Relaxed structures: Pm-3m MgAu(100) on P43212 Y2Ge2O7(001)

9 cells of MgAu(100) on 2 of Y2Ge2O7(001), with [001] along [110]; the film is strained by −1.5% and −1.5% in the plane and +2.4% along its normal. The learned potential PET-MAD placed the film on the substrate, for up to three pairs of terminations. DFT then relaxed up to 6 Å on each side of the interface, with the rest of the substrate held and the rest of the film rigid, and the same atoms of each slab alone.

The interface (36 Au, 24 Ge, 36 Mg, 84 O and 24 Y atoms), relaxed in r2SCAN+rVV10:
204
Lattice="6.7994 6.7994 0 -6.7994 6.7994 0 0 0 48" pbc="T T F"
O -1.874 4.329 7.448
O -1.874 11.129 7.448
O -3.283 8.401 7.888
O 3.517 8.401 7.888
Y -2.643 6.213 8.152
Y 4.157 6.213 8.152
Ge -2.835 3.221 8.421
Ge -2.835 10.021 8.421
O -3.962 4.617 8.938
O 2.838 4.617 8.938
O -1.921 2.674 9.898
O -1.921 9.473 9.898
O -2.078 6.166 10.23
O 4.721 6.166 10.23
O 0.413 4.547 10.915
O 0.413 11.346 10.915
O -6.232 7.126 11.005
O 0.568 7.126 11.005
Y -4.297 5.666 11.118
Y 2.503 5.666 11.118
Ge -0.658 5.892 11.225
Ge -0.658 12.692 11.225
Ge -2.7 9.151 11.449
Ge 4.099 9.151 11.449
Y 0.832 2.493 11.493
Y 0.832 9.292 11.493
O 2.88 3.585 11.604
O 2.88 10.385 11.604
O -3.842 7.854 11.893
O 2.958 7.854 11.893
O -1.232 2.26 12.379
O -1.232 9.059 12.379
O -1.407 5.604 12.811
O 5.393 5.604 12.811
O -4.415 5.554 13.402
O 2.385 5.554 13.402
O 1.097 2.971 13.728
O 1.097 9.771 13.728
Ge 2.36 4.078 14.327
Y -4.401 7.645 14.266
Y 2.398 7.645 14.266
Ge 2.36 10.877 14.327
O 0.214 0.526 14.411
O 0.214 7.326 14.411
O -3.186 9.673 14.38
O 3.614 9.673 14.38
Y -1.001 2.555 14.524
Ge -1.04 6.121 14.464
Ge 5.76 6.121 14.464
Y -1.001 9.354 14.524
O -2.302 7.228 15.062
O 4.497 7.228 15.062
O -0.973 4.652 15.392
O -0.973 11.451 15.392
O -4.743 4.743 15.943
O 2.056 4.743 15.943
O -4.652 7.772 16.494
O 2.148 7.772 16.494
O -0.428 2.303 16.823
O -0.428 9.102 16.823
Ge 0.678 1.04 17.422
Y -2.554 7.801 17.361
Ge 0.678 7.839 17.422
Y 4.245 7.801 17.361
O -2.873 3.186 17.506
O -0.526 6.585 17.475
O 6.273 6.585 17.475
O -2.873 9.985 17.506
Ge -4.078 4.439 17.558
Y -0.845 4.401 17.619
Ge 2.722 4.439 17.558
Y -0.845 11.201 17.619
O -2.971 5.702 18.157
O 3.828 5.702 18.157
O 1.252 4.372 18.486
O 1.252 11.172 18.486
O 1.344 1.344 19.038
O 1.344 8.143 19.038
O -2.427 8.052 19.588
O 4.372 8.052 19.588
O -1.097 3.828 19.918
O -1.097 10.628 19.918
Ge -2.36 2.722 20.517
Y -2.398 5.954 20.456
Y 4.401 5.954 20.456
Ge -2.36 9.521 20.517
O -3.614 3.926 20.569
O 3.186 3.926 20.569
O -0.214 6.273 20.6
O -0.214 13.073 20.6
Y 1.001 4.245 20.714
Ge -5.76 7.478 20.653
Ge 1.04 7.478 20.653
Y 1.001 11.044 20.714
O -4.503 6.354 21.243
O 2.304 6.35 21.241
O 1.004 2.143 21.587
O 1.016 8.927 21.606
O -2.03 2.136 22.145
O -2.05 8.843 22.094
O -2.19 5.734 22.702
O 4.646 5.714 22.738
O 0.437 4.464 23.033
O 0.488 11.247 22.966
Ge -0.681 5.736 23.52
Y -4.332 5.85 23.518
Y 2.525 5.854 23.455
O 0.5 6.996 23.496
O -6.413 7.005 23.595
Ge -0.671 12.418 23.639
Ge -2.788 9.196 23.657
Ge 4.049 9.212 23.739
O 2.866 3.703 23.771
Y 0.889 2.334 23.926
Y 0.916 9.104 23.897
O 2.845 10.469 23.894
O -3.867 7.903 24.112
O 2.988 7.875 24.127
O -1.334 9.379 24.578
O -1.346 2.686 24.728
O -1.107 5.69 25.29
O -0.83 12.012 25.366
O 1.013 2.911 26.097
O 0.456 8.27 26.138
Ge 0.962 12.481 26.155
Ge -0.631 6.968 26.531
Y -0.782 3.742 26.551
Y -1.049 10.017 26.643
O 0.758 11.011 27.224
O -6.342 6.959 27.295
O -1.982 7.814 27.255
Mg 1.468 1.811 27.636
O 0.042 5.773 27.667
Mg 5.965 6.899 28.8
Mg -2.872 7.069 28.936
Mg 1.341 6.932 29.011
Mg 1.381 11.263 29.048
Mg 3.69 4.76 29.109
Mg 3.982 9.341 29.277
Mg -0.784 4.938 29.388
Au -0.129 2.46 29.808
Au -4.013 9.243 29.874
Mg -1.331 9.343 29.861
Au -3.201 4.911 30.514
Au 3.647 7.002 30.535
Au -5.376 6.881 30.604
Au 1.433 9.127 30.651
Au -0.736 11.736 30.708
Au 1.472 4.841 30.842
Au -0.681 7.046 30.957
Mg -3.087 7.136 32.237
Mg 5.963 7.201 32.185
Mg 1.43 2.474 32.316
Mg 3.789 4.678 32.3
Mg 3.744 9.324 32.303
Mg 1.495 11.528 32.323
Mg -0.851 4.663 32.358
Mg 1.573 7.015 32.463
Mg -0.706 9.346 32.591
Au -5.328 7.023 33.95
Au -0.802 2.475 34.009
Au 1.497 4.726 33.99
Au -3.067 4.803 33.976
Au -0.823 6.979 33.985
Au 3.811 7.024 33.988
Au -3.083 9.276 34.013
Au 1.567 9.305 34.012
Au -0.777 11.687 33.967
Mg 1.486 2.499 35.614
Mg -0.78 4.765 35.614
Mg 3.753 4.765 35.614
Mg -3.047 7.032 35.614
Mg 1.486 7.032 35.614
Mg 6.019 7.032 35.614
Mg -0.78 9.298 35.614
Mg 3.753 9.298 35.614
Mg 1.486 11.565 35.614
Au -0.781 2.499 37.266
Au -3.047 4.765 37.266
Au 1.486 4.765 37.266
Au -5.314 7.032 37.266
Au -0.781 7.032 37.266
Au 3.752 7.032 37.266
Au -3.047 9.298 37.266
Au 1.486 9.298 37.266
Au -0.781 11.565 37.266
Mg 1.482 2.496 38.997
Mg -0.784 4.762 38.997
Mg 3.749 4.762 38.997
Mg -3.05 7.029 38.997
Mg 1.482 7.029 38.997
Mg 6.015 7.029 38.997
Mg -0.784 9.295 38.997
Mg 3.749 9.295 38.997
Mg 1.483 11.562 38.997
Au -0.785 2.494 40.508
Au -3.051 4.761 40.508
Au 1.482 4.761 40.508
Au -5.318 7.027 40.508
Au -0.785 7.027 40.508
Au 3.748 7.027 40.508
Au -3.051 9.294 40.508
Au 1.482 9.294 40.508
Au -0.785 11.56 40.508

The strained slab of Pm-3m MgAu(100) alone (36 Au and 36 Mg atoms), relaxed in r2SCAN+rVV10:
72
Lattice="6.7994 6.7994 0 -6.7994 6.7994 0 0 0 25.6" pbc="T T F"
Mg 1.426 2.421 7.128
Mg -0.841 4.688 7.128
Mg 3.692 4.688 7.128
Mg -3.107 6.954 7.128
Mg 1.426 6.954 7.128
Mg 5.959 6.954 7.128
Mg -0.841 9.22 7.128
Mg 3.692 9.22 7.128
Mg 1.426 11.487 7.128
Au -0.84 2.421 8.631
Au -3.107 4.688 8.631
Au 1.426 4.688 8.631
Au -5.373 6.954 8.631
Au -0.84 6.954 8.631
Au 3.693 6.954 8.631
Au -3.107 9.22 8.631
Au 1.426 9.22 8.631
Au -0.84 11.487 8.631
Mg 1.427 2.421 10.337
Mg -0.84 4.688 10.337
Mg 3.693 4.688 10.337
Mg -3.106 6.954 10.337
Mg 1.427 6.954 10.337
Mg 5.96 6.954 10.337
Mg -0.84 9.22 10.337
Mg 3.693 9.22 10.337
Mg 1.427 11.487 10.337
Au -0.839 2.421 11.998
Au -3.106 4.687 11.998
Au 1.427 4.687 11.998
Au -5.372 6.954 11.998
Au -0.839 6.954 11.998
Au 3.694 6.954 11.998
Au -3.106 9.22 11.998
Au 1.427 9.22 11.998
Au -0.839 11.487 11.998
Mg 1.428 2.421 13.634
Mg -0.838 4.688 13.634
Mg 3.695 4.688 13.634
Mg -3.105 6.954 13.634
Mg 1.428 6.954 13.634
Mg 5.961 6.954 13.634
Mg -0.838 9.221 13.634
Mg 3.695 9.221 13.634
Mg 1.428 11.487 13.634
Au -0.839 2.421 15.286
Au -3.105 4.688 15.286
Au 1.428 4.688 15.286
Au -5.372 6.954 15.286
Au -0.839 6.954 15.286
Au 3.694 6.954 15.286
Au -3.105 9.22 15.286
Au 1.428 9.22 15.286
Au -0.839 11.487 15.286
Mg 1.425 2.418 17.016
Mg -0.842 4.684 17.016
Mg 3.691 4.684 17.016
Mg -3.109 6.951 17.016
Mg 1.424 6.951 17.016
Mg 5.957 6.951 17.016
Mg -0.842 9.217 17.016
Mg 3.691 9.217 17.016
Mg 1.425 11.484 17.016
Au -0.843 2.416 18.527
Au -3.109 4.683 18.527
Au 1.423 4.683 18.527
Au -5.376 6.949 18.527
Au -0.843 6.949 18.527
Au 3.69 6.949 18.527
Au -3.109 9.216 18.527
Au 1.424 9.216 18.527
Au -0.843 11.482 18.527

The interface (36 Au, 24 Ge, 36 Mg, 84 O and 24 Y atoms), relaxed in r2SCAN+rVV10:
204
Lattice="6.7994 6.7994 0 -6.7994 6.7994 0 0 0 48" pbc="T T F"
O -1.874 4.329 7.238
O -1.874 11.129 7.238
O -3.283 8.401 7.678
O 3.517 8.401 7.678
Y -2.643 6.213 7.942
Y 4.157 6.213 7.942
Ge -2.835 3.221 8.211
Ge -2.835 10.021 8.211
O -3.962 4.617 8.728
O 2.838 4.617 8.728
O -1.921 2.674 9.688
O -1.921 9.473 9.688
O -2.078 6.166 10.02
O 4.721 6.166 10.02
O 0.413 4.547 10.705
O 0.413 11.346 10.705
O -6.232 7.126 10.794
O 0.568 7.126 10.794
Y -4.297 5.666 10.908
Y 2.503 5.666 10.908
Ge -0.658 5.892 11.015
Ge -0.658 12.692 11.015
Ge -2.7 9.151 11.239
Ge 4.099 9.151 11.239
Y 0.832 2.493 11.283
Y 0.832 9.292 11.283
O 2.88 3.585 11.394
O 2.88 10.385 11.394
O -3.842 7.854 11.683
O 2.958 7.854 11.683
O -1.232 2.26 12.169
O -1.232 9.059 12.169
O -1.407 5.604 12.601
O 5.393 5.604 12.601
O -4.415 5.554 13.192
O 2.385 5.554 13.192
O 1.097 2.971 13.518
O 1.097 9.771 13.518
Ge 2.36 4.078 14.117
Y -4.401 7.645 14.056
Y 2.398 7.645 14.056
Ge 2.36 10.877 14.117
O 0.214 0.526 14.201
O 0.214 7.326 14.201
O -3.186 9.673 14.17
O 3.614 9.673 14.17
Y -1.001 2.555 14.314
Ge -1.04 6.121 14.253
Ge 5.76 6.121 14.253
Y -1.001 9.354 14.314
O -2.302 7.228 14.852
O 4.497 7.228 14.852
O -0.973 4.652 15.182
O -0.973 11.451 15.182
O -4.743 4.743 15.733
O 2.056 4.743 15.733
O -4.652 7.772 16.284
O 2.148 7.772 16.284
O -0.428 2.303 16.613
O -0.428 9.102 16.613
Ge 0.678 1.04 17.212
Y -2.554 7.801 17.151
Ge 0.678 7.839 17.212
Y 4.245 7.801 17.151
O -2.873 3.186 17.296
Ge -4.078 4.439 17.348
Ge 2.722 4.439 17.348
O -0.526 6.585 17.265
O 6.273 6.585 17.265
O -2.873 9.985 17.296
Y -0.845 4.401 17.409
Y -0.845 11.201 17.409
O -2.971 5.702 17.947
O 3.828 5.702 17.947
O 1.252 4.372 18.276
O 1.252 11.172 18.276
O 1.344 1.344 18.828
O 1.344 8.143 18.828
O -2.427 8.052 19.378
O 4.372 8.052 19.378
O -1.097 3.828 19.708
O -1.097 10.628 19.708
Y -2.398 5.954 20.246
Y 4.401 5.954 20.246
Ge -2.36 2.722 20.307
Ge -2.36 9.521 20.307
O -3.614 3.926 20.359
O 3.186 3.926 20.359
O -0.214 6.273 20.39
Ge -5.76 7.478 20.443
Ge 1.04 7.478 20.443
O -0.214 13.073 20.39
Y 1.001 4.245 20.504
Y 1.001 11.044 20.504
O -4.495 6.355 21.027
O 2.306 6.358 21.027
O 1.015 2.145 21.378
O 1.004 8.946 21.38
O -2.006 2.202 21.96
O -2.006 9.021 21.979
O 4.619 5.619 22.365
O -2.181 5.656 22.392
O 0.444 4.436 22.828
O 0.429 11.245 22.871
O -6.287 6.979 23.18
O 0.523 6.968 23.19
Ge -0.691 5.719 23.282
Y -4.242 5.892 23.278
Y 2.581 5.89 23.287
Ge -0.71 12.54 23.28
Y 0.887 2.277 23.645
Ge -2.742 9.297 23.581
Ge 4.051 9.305 23.55
Y 0.88 9.071 23.671
O 2.81 3.719 23.765
O 2.981 7.953 23.846
O 2.812 10.53 23.76
O -3.818 7.941 23.875
O -1.32 2.81 24.518
O -1.346 9.562 24.612
O 5.257 6.069 24.8
O -1.414 5.968 24.873
O 0.574 8.067 25.818
O 0.468 1.221 25.87
Ge -0.401 6.599 26.216
Ge 6.079 6.698 26.263
Y -0.747 2.912 26.638
O 0.236 5.045 26.742
Y -0.804 9.61 26.771
O -0.283 11.911 26.918
O 4.985 7.772 27.125
O -1.514 7.514 27.246
Au 1.367 5.053 29.102
Au 3.613 7.442 29.097
Au 1.401 9.636 29.147
Au -3.162 9.719 29.118
Au -5.442 7.59 29.208
Au -0.945 11.892 29.214
Au -3.072 4.936 29.282
Au -0.887 7.34 29.382
Au -0.897 2.921 29.512
Mg 3.595 5.165 30.691
Mg 1.447 7.346 30.718
Mg -3.223 7.375 30.739
Mg -0.889 9.685 30.719
Mg 1.384 11.965 30.67
Mg 5.892 7.346 30.794
Mg 1.425 2.905 30.859
Mg -0.842 5.148 30.919
Mg 3.59 9.575 30.877
Au -0.894 7.462 32.348
Au -3.138 9.673 32.443
Au 1.345 9.672 32.44
Au -0.885 11.894 32.403
Au -0.891 2.827 32.512
Au -3.207 5.111 32.469
Au 1.435 5.135 32.53
Au 3.64 7.334 32.509
Au -5.425 7.373 32.488
Mg 1.385 2.842 34.103
Mg -0.898 5.138 34.063
Mg 3.673 5.099 34.105
Mg -3.137 7.385 34.06
Mg 1.35 7.405 34.072
Mg 5.911 7.363 34.088
Mg -0.892 9.649 34.085
Mg 3.629 9.649 34.095
Mg 1.357 11.914 34.083
Au -0.891 2.849 35.721
Au -3.158 5.115 35.721
Au 1.375 5.115 35.721
Au -5.424 7.382 35.721
Au -0.891 7.382 35.721
Au 3.642 7.382 35.721
Au -3.158 9.648 35.721
Au 1.375 9.648 35.721
Au -0.891 11.914 35.721
Mg 1.374 2.849 37.367
Mg -0.893 5.116 37.367
Mg 3.64 5.115 37.367
Mg -3.159 7.382 37.367
Mg 1.374 7.382 37.367
Mg 5.907 7.382 37.367
Mg -0.893 9.649 37.367
Mg 3.64 9.649 37.367
Mg 1.374 11.915 37.367
Au -0.894 2.848 39.088
Au -3.161 5.114 39.088
Au 1.372 5.114 39.088
Au -5.428 7.381 39.088
Au -0.894 7.381 39.088
Au 3.638 7.381 39.088
Au -3.161 9.647 39.088
Au 1.372 9.647 39.088
Au -0.895 11.914 39.088
Mg 1.37 2.848 40.614
Mg -0.896 5.115 40.614
Mg 3.637 5.115 40.614
Mg -3.163 7.381 40.614
Mg 1.37 7.381 40.614
Mg 5.903 7.381 40.614
Mg -0.896 9.648 40.614
Mg 3.637 9.648 40.614
Mg 1.37 11.914 40.614

The strained slab of Pm-3m MgAu(100) alone (36 Au and 36 Mg atoms), relaxed in r2SCAN+rVV10:
72
Lattice="6.7994 6.7994 0 -6.7994 6.7994 0 0 0 25.6" pbc="T T F"
Au -0.921 2.836 7.137
Au -3.11 5.024 7.121
Au 1.201 4.961 7.105
Au -0.979 7.13 7.085
Au -5.515 7.43 7.119
Au 3.755 7.511 7.105
Au -3.411 9.555 7.082
Au 1.581 9.696 7.086
Au -0.84 12.126 7.083
Mg -0.916 9.629 8.345
Mg 3.606 5.108 8.494
Mg 1.363 7.353 8.512
Mg -3.201 7.34 8.644
Mg 1.375 11.916 8.647
Mg 1.313 2.82 8.778
Mg -0.927 5.06 8.79
Mg 5.895 7.402 8.778
Mg 3.654 9.641 8.79
Au -0.892 7.45 10.309
Au 1.263 9.605 10.307
Au -3.096 9.658 10.302
Au -0.943 11.812 10.303
Au -3.208 5.126 10.423
Au 1.409 5.146 10.36
Au -5.422 7.339 10.419
Au 3.57 7.307 10.361
Au -0.912 2.827 10.478
Mg 1.393 2.844 12.003
Mg -0.899 5.136 12.003
Mg 3.633 5.083 12.016
Mg 5.873 7.323 12.004
Mg -3.155 7.392 12.006
Mg 1.34 7.376 12.012
Mg -0.915 9.631 12.034
Mg 3.579 9.616 12.002
Mg 1.325 11.87 12.005
Au -0.913 2.831 13.652
Au -3.179 5.097 13.652
Au 1.354 5.097 13.652
Au -5.446 7.364 13.652
Au -0.913 7.364 13.652
Au 3.62 7.364 13.652
Au -3.179 9.63 13.652
Au 1.354 9.63 13.652
Au -0.913 11.897 13.652
Mg 1.352 2.831 15.297
Mg -0.914 5.098 15.297
Mg 3.619 5.098 15.297
Mg -3.181 7.364 15.297
Mg 1.352 7.364 15.297
Mg 5.885 7.364 15.297
Mg -0.914 9.631 15.297
Mg 3.619 9.631 15.297
Mg 1.352 11.897 15.297
Au -0.916 2.83 17.018
Au -3.183 5.097 17.018
Au 1.35 5.097 17.018
Au -5.449 7.363 17.018
Au -0.916 7.363 17.018
Au 3.617 7.363 17.018
Au -3.183 9.63 17.018
Au 1.35 9.63 17.018
Au -0.916 11.896 17.018
Mg 1.348 2.831 18.544
Mg -0.918 5.097 18.544
Mg 3.615 5.097 18.544
Mg -3.185 7.364 18.544
Mg 1.349 7.364 18.544
Mg 5.881 7.364 18.544
Mg -0.918 9.63 18.544
Mg 3.615 9.63 18.544
Mg 1.349 11.897 18.544
